Relaxed surfaces of Ta4CN (C2/m)

Miller indices refer to the conventional cell with roughly a = 11.2 Å, b = 3.1 Å, c = 5.4 Å, beta = 118.7°. A slab's termination, or an adsorbate's site, needn't be the most stable one. Unless it was free, the lattice is the bulk crystal's, which may come from another functional.

A (100) slab (2 C, 2 N and 8 Ta atoms), relaxed in RPBE:
12
Lattice="3.1309 0 0 0 5.4206 0 0 0 22.3399" pbc="T T F"
Ta 0 1.788 7.493
Ta 1.565 4.514 7.474
N 1.565 2.704 8.705
C 0 5.409 8.699
Ta 1.565 0.89 9.939
Ta 0 3.617 9.949
Ta 0 1.802 12.401
Ta 1.565 4.495 12.391
C 1.565 2.703 13.641
N 0 5.407 13.635
Ta 1.565 0.903 14.847
Ta 0 3.598 14.866

A (100) slab with O added as an adsorbate (4 C, 4 N, 1 O and 16 Ta atoms), relaxed in RPBE with the first 12 atoms held:
25
Lattice="3.1309 5.4206 0 -3.1309 5.4206 0 0 0 22.3399" pbc="T T F"
Ta 0 1.788 6.243
Ta -1.565 4.514 6.224
Ta 1.565 4.514 6.224
Ta 0 7.209 6.243
C 0 5.409 7.449
C 0 10.829 7.449
N -1.565 8.125 7.455
N 1.565 8.125 7.455
Ta 0 3.617 8.699
Ta -1.565 6.31 8.689
Ta 1.565 6.31 8.689
Ta 0 9.037 8.699
Ta -1.552 4.5 11.138
Ta 1.552 4.5 11.138
Ta 0 7.218 11.14
Ta 0 1.788 11.161
N 0 5.408 12.331
N 0 0.002 12.403
C -1.554 2.707 12.378
C 1.554 2.707 12.378
Ta 0 9.023 13.536
Ta 0 3.597 13.636
Ta -1.526 6.368 13.633
Ta 1.526 6.369 13.633
O 0 1.706 14.731

A (100) slab with O added as an adsorbate (4 C, 4 N, 1 O and 16 Ta atoms), relaxed in RPBE with the first 12 atoms held:
25
Lattice="3.1309 5.4206 0 -3.1309 5.4206 0 0 0 22.3399" pbc="T T F"
Ta 0 1.788 6.243
Ta -1.565 4.514 6.224
Ta 1.565 4.514 6.224
Ta 0 7.209 6.243
C 0 5.409 7.449
C 0 10.829 7.449
N -1.565 8.125 7.455
N 1.565 8.125 7.455
Ta 0 3.617 8.699
Ta -1.565 6.31 8.689
Ta 1.565 6.31 8.689
Ta 0 9.037 8.699
Ta 0 1.807 11.131
Ta -1.558 4.483 11.108
Ta 1.558 4.483 11.108
Ta 0 7.222 11.149
N 0 10.821 12.29
N 0 5.421 12.376
C -1.563 8.112 12.394
C 1.563 8.112 12.394
Ta 0 3.614 13.568
Ta -1.605 6.28 13.64
Ta 1.605 6.28 13.64
Ta 0 9.055 13.638
O 0 0.029 14.815
